Relaxed structures from a DFT study of an adlayer of CH3 on Mo(111)

They can include metastable forms and reference structures, such as a clean host or a free molecule. Learned potentials proposed many of the starting structures, and made any amorphous part.

A slab (CH3Mo84), relaxed in rev-vdW-DF2 with the first 42 atoms held:
88
Lattice="11.7814 0 0 -5.8907 10.203 0 0 0 27.5" pbc="T T F"
Mo 9.257 0.486 6
Mo 1.683 1.943 6
Mo 5.891 3.401 6
Mo -1.683 4.859 6
Mo 2.525 6.316 6
Mo 6.732 7.774 6
Mo -0.841 9.231 6
Mo 6.732 0.972 6.909
Mo -0.841 2.429 6.909
Mo 3.366 3.887 6.909
Mo 7.574 5.344 6.909
Mo 0 6.802 6.909
Mo 4.208 8.26 6.909
Mo -3.366 9.717 6.909
Mo 0 0 7.818
Mo 4.208 1.458 7.818
Mo 8.415 2.915 7.818
Mo 0.842 4.373 7.818
Mo 5.049 5.83 7.818
Mo -2.525 7.288 7.818
Mo 1.683 8.745 7.818
Mo 9.257 0.486 8.727
Mo 1.683 1.943 8.727
Mo 5.891 3.401 8.727
Mo -1.683 4.859 8.727
Mo 2.525 6.316 8.727
Mo 6.732 7.774 8.727
Mo -0.841 9.231 8.727
Mo 6.732 0.972 9.636
Mo -0.841 2.429 9.636
Mo 3.366 3.887 9.636
Mo 7.574 5.344 9.636
Mo 0 6.802 9.636
Mo 4.208 8.26 9.636
Mo -3.366 9.717 9.636
Mo 0 0 10.545
Mo 4.208 1.458 10.545
Mo 8.415 2.915 10.545
Mo 0.842 4.373 10.545
Mo 5.049 5.83 10.545
Mo -2.525 7.288 10.545
Mo 1.683 8.745 10.545
Mo 9.255 0.489 11.468
Mo 1.683 1.94 11.466
Mo 5.889 3.401 11.467
Mo -1.684 4.86 11.461
Mo 2.525 6.319 11.465
Mo 6.732 7.774 11.467
Mo -0.841 9.231 11.468
Mo 7.56 5.341 12.344
Mo 6.734 0.974 12.409
Mo -0.846 2.421 12.391
Mo 3.366 3.882 12.399
Mo -0.004 6.804 12.392
Mo 4.207 8.255 12.399
Mo -3.366 9.704 12.408
Mo -0.001 0.003 13.295
Mo 4.205 1.448 13.296
Mo 8.4 2.933 13.302
Mo 0.841 4.369 13.287
Mo 5.056 5.826 13.297
Mo -2.544 7.272 13.302
Mo 1.676 8.748 13.292
Mo -1.688 4.854 14.209
Mo 9.242 0.495 14.292
Mo 1.676 1.938 14.289
Mo 5.891 3.403 14.288
Mo 2.526 6.317 14.287
Mo 6.729 7.763 14.286
Mo -0.861 9.226 14.292
Mo 6.74 0.983 15.037
Mo -0.859 2.442 15.021
Mo 3.362 3.877 15.022
Mo -0.02 6.79 15.014
Mo 4.207 8.264 15.022
Mo -3.367 9.692 15.039
Mo 7.575 5.339 15.069
Mo 11.77 -0.001 15.741
Mo 4.199 1.446 15.745
Mo 0.839 4.372 15.736
Mo 1.668 8.744 15.739
Mo 8.45 2.942 15.791
Mo 4.97 5.838 15.752
Mo -2.506 7.245 15.788
C 8.321 5.199 17.191
H 8.818 4.238 17.532
H -2.641 5.906 17.529
H 7.491 5.36 17.9

A slab (CH3Mo84), relaxed in rev-vdW-DF2 with the first 42 atoms held:
88
Lattice="11.7814 0 0 -5.8907 10.203 0 0 0 27.5" pbc="T T F"
Mo 9.257 0.486 6
Mo 1.683 1.943 6
Mo 5.891 3.401 6
Mo -1.683 4.859 6
Mo 2.525 6.316 6
Mo 6.732 7.774 6
Mo -0.841 9.231 6
Mo 6.732 0.972 6.909
Mo -0.841 2.429 6.909
Mo 3.366 3.887 6.909
Mo 7.574 5.344 6.909
Mo 0 6.802 6.909
Mo 4.208 8.26 6.909
Mo -3.366 9.717 6.909
Mo 0 0 7.818
Mo 4.208 1.458 7.818
Mo 8.415 2.915 7.818
Mo 0.842 4.373 7.818
Mo 5.049 5.83 7.818
Mo -2.525 7.288 7.818
Mo 1.683 8.745 7.818
Mo 9.257 0.486 8.727
Mo 1.683 1.943 8.727
Mo 5.891 3.401 8.727
Mo -1.683 4.859 8.727
Mo 2.525 6.316 8.727
Mo 6.732 7.774 8.727
Mo -0.841 9.231 8.727
Mo 6.732 0.972 9.636
Mo -0.841 2.429 9.636
Mo 3.366 3.887 9.636
Mo 7.574 5.344 9.636
Mo 0 6.802 9.636
Mo 4.208 8.26 9.636
Mo -3.366 9.717 9.636
Mo 0 0 10.545
Mo 4.208 1.458 10.545
Mo 8.415 2.915 10.545
Mo 0.842 4.373 10.545
Mo 5.049 5.83 10.545
Mo -2.525 7.288 10.545
Mo 1.683 8.745 10.545
Mo 9.258 0.486 11.463
Mo 1.684 1.946 11.468
Mo 5.888 3.401 11.467
Mo -1.682 4.86 11.464
Mo 2.523 6.313 11.467
Mo 6.733 7.773 11.463
Mo -0.843 9.234 11.465
Mo 6.73 0.968 12.395
Mo -0.84 2.425 12.4
Mo 3.357 3.875 12.378
Mo 7.565 5.342 12.4
Mo -0.002 6.796 12.395
Mo 4.209 8.247 12.399
Mo -3.367 9.718 12.398
Mo 4.193 1.471 13.303
Mo 8.414 2.918 13.289
Mo 0.849 4.365 13.305
Mo 5.037 5.819 13.296
Mo -2.528 7.286 13.286
Mo 1.684 8.748 13.289
Mo 5.884 10.201 13.289
Mo 9.252 0.484 14.283
Mo 1.683 1.952 14.304
Mo 5.876 3.401 14.263
Mo -1.682 4.856 14.285
Mo 2.521 6.305 14.262
Mo 6.729 7.778 14.275
Mo -0.85 9.238 14.288
Mo 6.733 0.982 15.018
Mo -0.849 2.419 15.026
Mo 7.552 5.348 15.019
Mo 0.003 6.809 15.016
Mo 4.207 8.237 15.022
Mo -3.375 9.714 15.021
Mo 3.38 3.908 15.109
Mo 8.412 2.913 15.737
Mo -2.534 7.283 15.735
Mo 1.67 8.746 15.736
Mo 5.883 10.191 15.74
Mo 4.226 1.375 15.757
Mo 0.745 4.384 15.757
Mo 5.015 5.803 15.796
H 3.187 3.747 17.442
C 3.932 4.582 17.363
H 4.817 4.225 17.92
H 3.463 5.426 17.903

A slab (CH3Mo84), relaxed in rev-vdW-DF2 with the first 42 atoms held:
88
Lattice="11.7814 0 0 -5.8907 10.203 0 0 0 27.5" pbc="T T F"
Mo 9.257 0.486 6
Mo 1.683 1.943 6
Mo 5.891 3.401 6
Mo -1.683 4.859 6
Mo 2.525 6.316 6
Mo 6.732 7.774 6
Mo -0.841 9.231 6
Mo 6.732 0.972 6.909
Mo -0.841 2.429 6.909
Mo 3.366 3.887 6.909
Mo 7.574 5.344 6.909
Mo 0 6.802 6.909
Mo 4.208 8.26 6.909
Mo -3.366 9.717 6.909
Mo 0 0 7.818
Mo 4.208 1.458 7.818
Mo 8.415 2.915 7.818
Mo 0.842 4.373 7.818
Mo 5.049 5.83 7.818
Mo -2.525 7.288 7.818
Mo 1.683 8.745 7.818
Mo 9.257 0.486 8.727
Mo 1.683 1.943 8.727
Mo 5.891 3.401 8.727
Mo -1.683 4.859 8.727
Mo 2.525 6.316 8.727
Mo 6.732 7.774 8.727
Mo -0.841 9.231 8.727
Mo 6.732 0.972 9.636
Mo -0.841 2.429 9.636
Mo 3.366 3.887 9.636
Mo 7.574 5.344 9.636
Mo 0 6.802 9.636
Mo 4.208 8.26 9.636
Mo -3.366 9.717 9.636
Mo 0 0 10.545
Mo 4.208 1.458 10.545
Mo 8.415 2.915 10.545
Mo 0.842 4.373 10.545
Mo 5.049 5.83 10.545
Mo -2.525 7.288 10.545
Mo 1.683 8.745 10.545
Mo 9.257 0.488 11.464
Mo 1.683 1.944 11.467
Mo 5.891 3.4 11.468
Mo -1.684 4.862 11.468
Mo 2.525 6.312 11.466
Mo 6.73 7.774 11.467
Mo -0.843 9.232 11.461
Mo -3.38 9.714 12.343
Mo 6.728 0.974 12.392
Mo -0.843 2.425 12.399
Mo 3.366 3.874 12.408
Mo 7.576 5.347 12.409
Mo -0.004 6.794 12.391
Mo 4.207 8.254 12.399
Mo 4.188 1.442 13.303
Mo 8.409 2.918 13.292
Mo 0.84 4.375 13.295
Mo 5.047 5.821 13.297
Mo -2.539 7.306 13.302
Mo 1.683 8.741 13.287
Mo -5.884 10.199 13.296
Mo -0.845 9.226 14.209
Mo 9.258 0.486 14.288
Mo 1.68 1.933 14.286
Mo 5.871 3.395 14.293
Mo -1.698 4.867 14.292
Mo 2.518 6.311 14.289
Mo 6.732 7.775 14.288
Mo 6.712 0.959 15.015
Mo -0.843 2.434 15.022
Mo 3.365 3.861 15.039
Mo 7.582 5.356 15.038
Mo -0.018 6.815 15.021
Mo 4.205 8.249 15.022
Mo -3.366 9.711 15.069
Mo 8.401 2.914 15.739
Mo 0.83 4.372 15.741
Mo 5.041 5.818 15.745
Mo 1.68 8.745 15.736
Mo 11.703 0.007 15.752
Mo 4.225 1.414 15.787
Mo -2.491 7.316 15.79
C -2.622 9.57 17.191
H 4.082 0.079 17.534
H -2.117 8.612 17.526
H -3.452 9.722 17.9

A slab (C4H12Mo84), relaxed in rev-vdW-DF2 with the first 42 atoms held:
100
Lattice="11.7814 0 0 -5.8907 10.203 0 0 0 27.5" pbc="T T F"
Mo 9.257 0.486 6
Mo 1.683 1.943 6
Mo 5.891 3.401 6
Mo -1.683 4.859 6
Mo 2.525 6.316 6
Mo 6.732 7.774 6
Mo -0.841 9.231 6
Mo 6.732 0.972 6.909
Mo -0.841 2.429 6.909
Mo 3.366 3.887 6.909
Mo 7.574 5.344 6.909
Mo 0 6.802 6.909
Mo 4.208 8.26 6.909
Mo -3.366 9.717 6.909
Mo 0 0 7.818
Mo 4.208 1.458 7.818
Mo 8.415 2.915 7.818
Mo 0.842 4.373 7.818
Mo 5.049 5.83 7.818
Mo -2.525 7.288 7.818
Mo 1.683 8.745 7.818
Mo 9.257 0.486 8.727
Mo 1.683 1.943 8.727
Mo 5.891 3.401 8.727
Mo -1.683 4.859 8.727
Mo 2.525 6.316 8.727
Mo 6.732 7.774 8.727
Mo -0.841 9.231 8.727
Mo 6.732 0.972 9.636
Mo -0.841 2.429 9.636
Mo 3.366 3.887 9.636
Mo 7.574 5.344 9.636
Mo 0 6.802 9.636
Mo 4.208 8.26 9.636
Mo -3.366 9.717 9.636
Mo 0 0 10.545
Mo 4.208 1.458 10.545
Mo 8.415 2.915 10.545
Mo 0.842 4.373 10.545
Mo 5.049 5.83 10.545
Mo -2.525 7.288 10.545
Mo 1.683 8.745 10.545
Mo 9.252 0.486 11.464
Mo 1.686 1.948 11.464
Mo 5.891 3.402 11.47
Mo -1.686 4.861 11.472
Mo 2.522 6.314 11.473
Mo 6.728 7.771 11.467
Mo -0.844 9.224 11.467
Mo 6.715 0.973 12.336
Mo -0.857 2.435 12.33
Mo -3.377 9.707 12.33
Mo 3.372 3.888 12.4
Mo 7.581 5.329 12.355
Mo -0.007 6.791 12.41
Mo 4.203 8.25 12.382
Mo 0 0.014 13.308
Mo 4.204 1.439 13.314
Mo 8.405 2.912 13.322
Mo 0.83 4.365 13.323
Mo 5.065 5.824 13.326
Mo -2.546 7.279 13.331
Mo 1.673 8.746 13.316
Mo 9.263 0.487 14.184
Mo 1.696 1.937 14.183
Mo 6.723 7.787 14.199
Mo -0.845 9.207 14.198
Mo 5.886 3.396 14.256
Mo -1.708 4.857 14.264
Mo 2.504 6.306 14.264
Mo 3.372 3.884 15.05
Mo 4.211 8.265 15.029
Mo 6.718 0.954 15.06
Mo -0.849 2.426 15.054
Mo 7.582 5.338 15.096
Mo -0.009 6.804 15.067
Mo -3.382 9.709 15.059
Mo 11.743 0.033 15.783
Mo 4.168 1.429 15.786
Mo 8.379 2.836 15.804
Mo 0.855 4.327 15.79
Mo 5.056 5.879 15.795
Mo -2.552 7.325 15.831
Mo 1.711 8.754 15.788
C 7.48 0.791 17.189
C -0.143 2.286 17.202
C 7.269 6.036 17.215
C -2.648 9.592 17.198
H 8.303 1.492 17.531
H 0.711 2.963 17.516
H 6.259 6.443 17.539
H -2.087 8.654 17.507
H 2.094 10.028 17.511
H 4.017 0.139 17.55
H 0.296 1.307 17.564
H -3.877 6.9 17.572
H 6.668 0.945 17.921
H -0.954 2.5 17.919
H 7.491 5.22 17.925
H -3.471 9.697 17.927

A slab (C4H12Mo84), relaxed in rev-vdW-DF2 with the first 42 atoms held:
100
Lattice="11.7814 0 0 -5.8907 10.203 0 0 0 27.5" pbc="T T F"
Mo 9.257 0.486 6
Mo 1.683 1.943 6
Mo 5.891 3.401 6
Mo -1.683 4.859 6
Mo 2.525 6.316 6
Mo 6.732 7.774 6
Mo -0.841 9.231 6
Mo 6.732 0.972 6.909
Mo -0.841 2.429 6.909
Mo 3.366 3.887 6.909
Mo 7.574 5.344 6.909
Mo 0 6.802 6.909
Mo 4.208 8.26 6.909
Mo -3.366 9.717 6.909
Mo 0 0 7.818
Mo 4.208 1.458 7.818
Mo 8.415 2.915 7.818
Mo 0.842 4.373 7.818
Mo 5.049 5.83 7.818
Mo -2.525 7.288 7.818
Mo 1.683 8.745 7.818
Mo 9.257 0.486 8.727
Mo 1.683 1.943 8.727
Mo 5.891 3.401 8.727
Mo -1.683 4.859 8.727
Mo 2.525 6.316 8.727
Mo 6.732 7.774 8.727
Mo -0.841 9.231 8.727
Mo 6.732 0.972 9.636
Mo -0.841 2.429 9.636
Mo 3.366 3.887 9.636
Mo 7.574 5.344 9.636
Mo 0 6.802 9.636
Mo 4.208 8.26 9.636
Mo -3.366 9.717 9.636
Mo 0 0 10.545
Mo 4.208 1.458 10.545
Mo 8.415 2.915 10.545
Mo 0.842 4.373 10.545
Mo 5.049 5.83 10.545
Mo -2.525 7.288 10.545
Mo 1.683 8.745 10.545
Mo 9.253 0.488 11.469
Mo 1.683 1.938 11.464
Mo 5.888 3.402 11.466
Mo -1.69 4.855 11.468
Mo 2.523 6.316 11.465
Mo 6.731 7.78 11.469
Mo -0.839 9.227 11.471
Mo -0.867 2.425 12.342
Mo 7.558 5.341 12.343
Mo 6.741 0.954 12.355
Mo 3.367 3.882 12.366
Mo -0.005 6.801 12.384
Mo 4.218 8.272 12.352
Mo -3.363 9.705 12.397
Mo 11.766 0.015 13.323
Mo 4.231 1.441 13.315
Mo 8.392 2.907 13.329
Mo 0.822 4.349 13.306
Mo 5.051 5.852 13.316
Mo -2.545 7.272 13.32
Mo 1.699 8.75 13.322
Mo 1.687 1.922 14.182
Mo 5.898 3.412 14.194
Mo -1.694 4.837 14.193
Mo 2.504 6.311 14.184
Mo 9.241 0.497 14.261
Mo 6.721 7.778 14.255
Mo -0.85 9.226 14.256
Mo 3.358 3.881 15.003
Mo 0.006 6.781 15.026
Mo -3.364 9.723 15.049
Mo 6.726 0.946 15.095
Mo -0.87 2.447 15.075
Mo 7.545 5.335 15.08
Mo 4.219 8.267 15.083
Mo 0.066 0.072 15.798
Mo 4.221 1.499 15.786
Mo 8.332 2.963 15.842
Mo 0.862 4.322 15.776
Mo 4.93 5.83 15.792
Mo -2.508 7.244 15.781
Mo 1.688 8.641 15.802
C 6.426 1.689 17.197
C -0.075 2.301 17.184
C 8.348 5.215 17.195
C 3.653 7.634 17.178
H 0.47 1.356 17.502
H 5.403 2.054 17.532
H 7.012 2.599 17.536
H 0.726 3.031 17.524
H 8.836 4.25 17.538
H -2.579 5.904 17.49
H 3.843 6.563 17.509
H 2.565 7.665 17.508
H 6.694 0.896 17.917
H -0.891 2.42 17.918
H 7.551 5.41 17.933
H 4.194 8.259 17.909

A slab (C4H12Mo84), relaxed in rev-vdW-DF2 with the first 42 atoms held:
100
Lattice="11.7814 0 0 -5.8907 10.203 0 0 0 27.5" pbc="T T F"
Mo 9.257 0.486 6
Mo 1.683 1.943 6
Mo 5.891 3.401 6
Mo -1.683 4.859 6
Mo 2.525 6.316 6
Mo 6.732 7.774 6
Mo -0.841 9.231 6
Mo 6.732 0.972 6.909
Mo -0.841 2.429 6.909
Mo 3.366 3.887 6.909
Mo 7.574 5.344 6.909
Mo 0 6.802 6.909
Mo 4.208 8.26 6.909
Mo -3.366 9.717 6.909
Mo 0 0 7.818
Mo 4.208 1.458 7.818
Mo 8.415 2.915 7.818
Mo 0.842 4.373 7.818
Mo 5.049 5.83 7.818
Mo -2.525 7.288 7.818
Mo 1.683 8.745 7.818
Mo 9.257 0.486 8.727
Mo 1.683 1.943 8.727
Mo 5.891 3.401 8.727
Mo -1.683 4.859 8.727
Mo 2.525 6.316 8.727
Mo 6.732 7.774 8.727
Mo -0.841 9.231 8.727
Mo 6.732 0.972 9.636
Mo -0.841 2.429 9.636
Mo 3.366 3.887 9.636
Mo 7.574 5.344 9.636
Mo 0 6.802 9.636
Mo 4.208 8.26 9.636
Mo -3.366 9.717 9.636
Mo 0 0 10.545
Mo 4.208 1.458 10.545
Mo 8.415 2.915 10.545
Mo 0.842 4.373 10.545
Mo 5.049 5.83 10.545
Mo -2.525 7.288 10.545
Mo 1.683 8.745 10.545
Mo 9.253 0.482 11.464
Mo 1.684 1.948 11.464
Mo 5.889 3.402 11.464
Mo -1.681 4.859 11.469
Mo 2.523 6.317 11.474
Mo 6.727 7.771 11.47
Mo -0.846 9.226 11.472
Mo 6.715 0.964 12.338
Mo -0.857 2.432 12.331
Mo 3.358 3.895 12.338
Mo 7.575 5.328 12.342
Mo -0.003 6.798 12.415
Mo 4.204 8.244 12.395
Mo -3.361 9.709 12.383
Mo -0.008 0.012 13.31
Mo 4.207 1.465 13.316
Mo 8.41 2.907 13.318
Mo 0.839 4.362 13.324
Mo 5.048 5.813 13.33
Mo -2.538 7.265 13.322
Mo 1.674 8.754 13.322
Mo 9.259 0.481 14.184
Mo 1.7 1.945 14.186
Mo 5.902 3.397 14.194
Mo -1.694 4.848 14.248
Mo 6.704 7.774 14.198
Mo 2.508 6.301 14.268
Mo -0.856 9.226 14.264
Mo 4.226 8.254 15.047
Mo -3.374 9.709 15.03
Mo 6.715 0.966 15.069
Mo -0.848 2.417 15.056
Mo 3.364 3.892 15.073
Mo 7.569 5.33 15.077
Mo 0 6.802 15.066
Mo 0.035 0.024 15.781
Mo 4.183 1.478 15.789
Mo 8.391 2.835 15.8
Mo 0.792 4.346 15.798
Mo 5.076 5.826 15.828
Mo -2.594 7.306 15.792
Mo 1.71 8.758 15.788
C 7.512 0.799 17.188
C -0.138 2.268 17.202
C 4.042 3.708 17.217
C 7.307 6.074 17.195
H 0.396 1.319 17.521
H 8.323 1.511 17.534
H 6.289 6.468 17.513
H -3.88 6.984 17.524
H 2.151 10.042 17.488
H 4.524 2.744 17.57
H 0.644 3.008 17.555
H 4.845 4.428 17.556
H 6.703 0.921 17.929
H -0.964 2.388 17.924
H 3.208 3.873 17.92
H 7.564 5.292 17.93

A slab (C4H12Mo84), relaxed in rev-vdW-DF2 with the first 42 atoms held:
100
Lattice="11.7814 0 0 -5.8907 10.203 0 0 0 27.5" pbc="T T F"
Mo 9.257 0.486 6
Mo 1.683 1.943 6
Mo 5.891 3.401 6
Mo -1.683 4.859 6
Mo 2.525 6.316 6
Mo 6.732 7.774 6
Mo -0.841 9.231 6
Mo 6.732 0.972 6.909
Mo -0.841 2.429 6.909
Mo 3.366 3.887 6.909
Mo 7.574 5.344 6.909
Mo 0 6.802 6.909
Mo 4.208 8.26 6.909
Mo -3.366 9.717 6.909
Mo 0 0 7.818
Mo 4.208 1.458 7.818
Mo 8.415 2.915 7.818
Mo 0.842 4.373 7.818
Mo 5.049 5.83 7.818
Mo -2.525 7.288 7.818
Mo 1.683 8.745 7.818
Mo 9.257 0.486 8.727
Mo 1.683 1.943 8.727
Mo 5.891 3.401 8.727
Mo -1.683 4.859 8.727
Mo 2.525 6.316 8.727
Mo 6.732 7.774 8.727
Mo -0.841 9.231 8.727
Mo 6.732 0.972 9.636
Mo -0.841 2.429 9.636
Mo 3.366 3.887 9.636
Mo 7.574 5.344 9.636
Mo 0 6.802 9.636
Mo 4.208 8.26 9.636
Mo -3.366 9.717 9.636
Mo 0 0 10.545
Mo 4.208 1.458 10.545
Mo 8.415 2.915 10.545
Mo 0.842 4.373 10.545
Mo 5.049 5.83 10.545
Mo -2.525 7.288 10.545
Mo 1.683 8.745 10.545
Mo 9.254 0.485 11.472
Mo 1.682 1.939 11.464
Mo 5.89 3.4 11.472
Mo -1.691 4.86 11.464
Mo 2.528 6.32 11.463
Mo 6.73 7.772 11.47
Mo -0.84 9.228 11.47
Mo -0.001 6.798 12.333
Mo -3.364 9.688 12.343
Mo 6.736 0.964 12.409
Mo -0.853 2.417 12.374
Mo 3.377 3.88 12.373
Mo 7.556 5.349 12.356
Mo 4.215 8.272 12.355
Mo 4.198 1.433 13.315
Mo 8.388 2.93 13.32
Mo 0.831 4.383 13.295
Mo 5.051 5.848 13.327
Mo -2.533 7.273 13.329
Mo 1.693 8.731 13.325
Mo 5.896 10.187 13.319
Mo 1.668 1.937 14.177
Mo -1.696 4.866 14.186
Mo 2.517 6.322 14.183
Mo -0.85 9.23 14.199
Mo 9.238 0.468 14.267
Mo 5.889 3.396 14.261
Mo 6.734 7.763 14.262
Mo -0.859 2.43 15.01
Mo 3.357 3.876 15.01
Mo 6.721 0.953 15.066
Mo 7.545 5.345 15.1
Mo -0.002 6.795 15.063
Mo 4.2 8.279 15.095
Mo -3.36 9.694 15.077
Mo 0.857 4.301 15.738
Mo 0.043 0.079 15.797
Mo 4.155 1.471 15.785
Mo 8.446 2.928 15.79
Mo 4.939 5.822 15.801
Mo -2.478 7.226 15.835
Mo 1.646 8.714 15.831
C 2.256 0.262 17.184
C 8.334 5.145 17.199
C -0.26 7.547 17.19
C 3.701 7.66 17.202
H 1.244 0.674 17.5
H 2.868 1.157 17.523
H 8.846 4.184 17.526
H -2.632 5.856 17.537
H 3.827 6.578 17.521
H -1.286 7.901 17.521
H 0.289 8.499 17.488
H 2.636 7.794 17.562
H 7.515 5.291 17.924
H 0.033 6.79 17.939
H 4.304 8.249 17.915
H -3.409 9.676 17.924

A slab (C7H21Mo84), relaxed in rev-vdW-DF2 with the first 42 atoms held:
112
Lattice="11.7814 0 0 -5.8907 10.203 0 0 0 27.5" pbc="T T F"
Mo 9.257 0.486 6
Mo 1.683 1.943 6
Mo 5.891 3.401 6
Mo -1.683 4.859 6
Mo 2.525 6.316 6
Mo 6.732 7.774 6
Mo -0.841 9.231 6
Mo 6.732 0.972 6.909
Mo -0.841 2.429 6.909
Mo 3.366 3.887 6.909
Mo 7.574 5.344 6.909
Mo 0 6.802 6.909
Mo 4.208 8.26 6.909
Mo -3.366 9.717 6.909
Mo 0 0 7.818
Mo 4.208 1.458 7.818
Mo 8.415 2.915 7.818
Mo 0.842 4.373 7.818
Mo 5.049 5.83 7.818
Mo -2.525 7.288 7.818
Mo 1.683 8.745 7.818
Mo 9.257 0.486 8.727
Mo 1.683 1.943 8.727
Mo 5.891 3.401 8.727
Mo -1.683 4.859 8.727
Mo 2.525 6.316 8.727
Mo 6.732 7.774 8.727
Mo -0.841 9.231 8.727
Mo 6.732 0.972 9.636
Mo -0.841 2.429 9.636
Mo 3.366 3.887 9.636
Mo 7.574 5.344 9.636
Mo 0 6.802 9.636
Mo 4.208 8.26 9.636
Mo -3.366 9.717 9.636
Mo 0 0 10.545
Mo 4.208 1.458 10.545
Mo 8.415 2.915 10.545
Mo 0.842 4.373 10.545
Mo 5.049 5.83 10.545
Mo -2.525 7.288 10.545
Mo 1.683 8.745 10.545
Mo 9.261 0.468 11.458
Mo 1.685 1.945 11.472
Mo 5.872 3.406 11.458
Mo -1.676 4.867 11.457
Mo 2.522 6.313 11.474
Mo 6.726 7.774 11.473
Mo -0.841 9.229 11.472
Mo 6.738 0.973 12.338
Mo -0.854 2.428 12.333
Mo 7.566 5.334 12.338
Mo 0.008 6.807 12.346
Mo 4.211 8.255 12.349
Mo 3.358 3.893 12.351
Mo -3.361 9.708 12.384
Mo 8.404 2.905 13.228
Mo 11.763 0.005 13.326
Mo 4.213 1.469 13.33
Mo 0.829 4.371 13.336
Mo 5.044 5.819 13.347
Mo -2.525 7.26 13.328
Mo 1.69 8.753 13.328
Mo 9.23 0.493 14.225
Mo 1.702 1.946 14.179
Mo 5.915 3.399 14.189
Mo -1.714 4.825 14.168
Mo 2.508 6.304 14.203
Mo 6.708 7.775 14.188
Mo -0.855 9.214 14.187
Mo -3.36 9.696 15.035
Mo 6.724 0.971 15.092
Mo -0.881 2.429 15.075
Mo 3.34 3.875 15.094
Mo 7.565 5.302 15.091
Mo -0.002 6.811 15.081
Mo 4.209 8.239 15.089
Mo 0.074 0.061 15.787
Mo 4.245 1.435 15.822
Mo 0.752 4.342 15.828
Mo -2.579 7.261 15.812
Mo 1.669 8.744 15.829
Mo 8.406 2.904 15.871
Mo 5.038 5.833 15.861
C 6.156 0.283 17.18
C 0.026 2.233 17.16
C 4.088 3.713 17.207
C -0.526 6.209 17.188
C 7.295 6.161 17.169
C 3.673 7.746 17.218
H 5.052 0.255 17.448
H 0.629 1.302 17.42
H -3.962 7.134 17.442
H 0.837 2.963 17.474
H 4.927 4.41 17.524
H -0.377 5.128 17.504
H -1.604 6.304 17.526
H 6.261 6.517 17.475
H 0.478 9.408 17.479
H 4.57 2.745 17.55
H 3.851 6.682 17.557
H 2.592 7.836 17.565
H -0.748 2.314 17.939
H 3.281 3.889 17.94
H 7.583 5.435 17.945
H 0.041 6.796 17.931
H 4.234 8.378 17.929
H 6.645 0.886 17.961
C 8.416 2.918 18.028
H 8.74 1.925 18.39
H 7.403 3.125 18.417
H 9.11 3.683 18.418

A slab (C7H21Mo84), relaxed in rev-vdW-DF2 with the first 42 atoms held:
112
Lattice="11.7814 0 0 -5.8907 10.203 0 0 0 27.5" pbc="T T F"
Mo 9.257 0.486 6
Mo 1.683 1.943 6
Mo 5.891 3.401 6
Mo -1.683 4.859 6
Mo 2.525 6.316 6
Mo 6.732 7.774 6
Mo -0.841 9.231 6
Mo 6.732 0.972 6.909
Mo -0.841 2.429 6.909
Mo 3.366 3.887 6.909
Mo 7.574 5.344 6.909
Mo 0 6.802 6.909
Mo 4.208 8.26 6.909
Mo -3.366 9.717 6.909
Mo 0 0 7.818
Mo 4.208 1.458 7.818
Mo 8.415 2.915 7.818
Mo 0.842 4.373 7.818
Mo 5.049 5.83 7.818
Mo -2.525 7.288 7.818
Mo 1.683 8.745 7.818
Mo 9.257 0.486 8.727
Mo 1.683 1.943 8.727
Mo 5.891 3.401 8.727
Mo -1.683 4.859 8.727
Mo 2.525 6.316 8.727
Mo 6.732 7.774 8.727
Mo -0.841 9.231 8.727
Mo 6.732 0.972 9.636
Mo -0.841 2.429 9.636
Mo 3.366 3.887 9.636
Mo 7.574 5.344 9.636
Mo 0 6.802 9.636
Mo 4.208 8.26 9.636
Mo -3.366 9.717 9.636
Mo 0 0 10.545
Mo 4.208 1.458 10.545
Mo 8.415 2.915 10.545
Mo 0.842 4.373 10.545
Mo 5.049 5.83 10.545
Mo -2.525 7.288 10.545
Mo 1.683 8.745 10.545
Mo 9.257 0.481 11.465
Mo 1.683 1.944 11.469
Mo 5.886 3.402 11.472
Mo -1.687 4.861 11.471
Mo 2.521 6.314 11.473
Mo 6.731 7.77 11.472
Mo -0.844 9.226 11.47
Mo 6.71 0.966 12.338
Mo -0.853 2.436 12.33
Mo 3.357 3.894 12.344
Mo 7.572 5.339 12.349
Mo 4.214 8.25 12.342
Mo -3.372 9.704 12.339
Mo 0 6.81 12.354
Mo 4.185 1.454 13.327
Mo 8.401 2.905 13.324
Mo 0.837 4.382 13.338
Mo 5.049 5.821 13.348
Mo -2.524 7.278 13.347
Mo 1.687 8.745 13.33
Mo 5.89 10.198 13.322
Mo 9.258 0.469 14.166
Mo 1.7 1.944 14.174
Mo 5.881 3.406 14.19
Mo -1.706 4.865 14.194
Mo 2.503 6.297 14.201
Mo 6.721 7.772 14.203
Mo -0.845 9.221 14.199
Mo 6.694 0.959 15.069
Mo -0.853 2.433 15.056
Mo 3.359 3.88 15.1
Mo 7.579 5.328 15.101
Mo 0.01 6.82 15.105
Mo 4.22 8.244 15.084
Mo -3.367 9.697 15.09
Mo 0.002 0.063 15.788
Mo 4.203 1.45 15.832
Mo 8.389 2.847 15.79
Mo 0.752 4.343 15.832
Mo 1.736 8.762 15.826
Mo 5.032 5.827 15.867
Mo -2.54 7.291 15.873
C 7.475 0.86 17.198
C -0.059 2.242 17.194
C 4.058 3.677 17.233
C 7.321 6.031 17.222
C -0.487 6.222 17.216
C 3.673 7.695 17.213
C -2.628 9.631 17.223
H 0.477 1.289 17.498
H 8.307 1.556 17.534
H 0.763 2.958 17.507
H -0.304 5.152 17.549
H -1.57 6.286 17.546
H 3.879 6.626 17.532
H 2.583 7.719 17.53
H -2.109 8.678 17.544
H 2.069 10.092 17.524
H 4.074 0.154 17.556
H 4.532 2.699 17.573
H 4.892 4.37 17.554
H 6.295 6.386 17.551
H -3.883 6.949 17.558
H 6.671 1.025 17.937
H 7.595 5.243 17.946
H 0.067 6.836 17.947
H -0.849 2.37 17.954
H 3.245 3.845 17.962
H 4.202 8.32 17.955
H -3.437 9.778 17.96
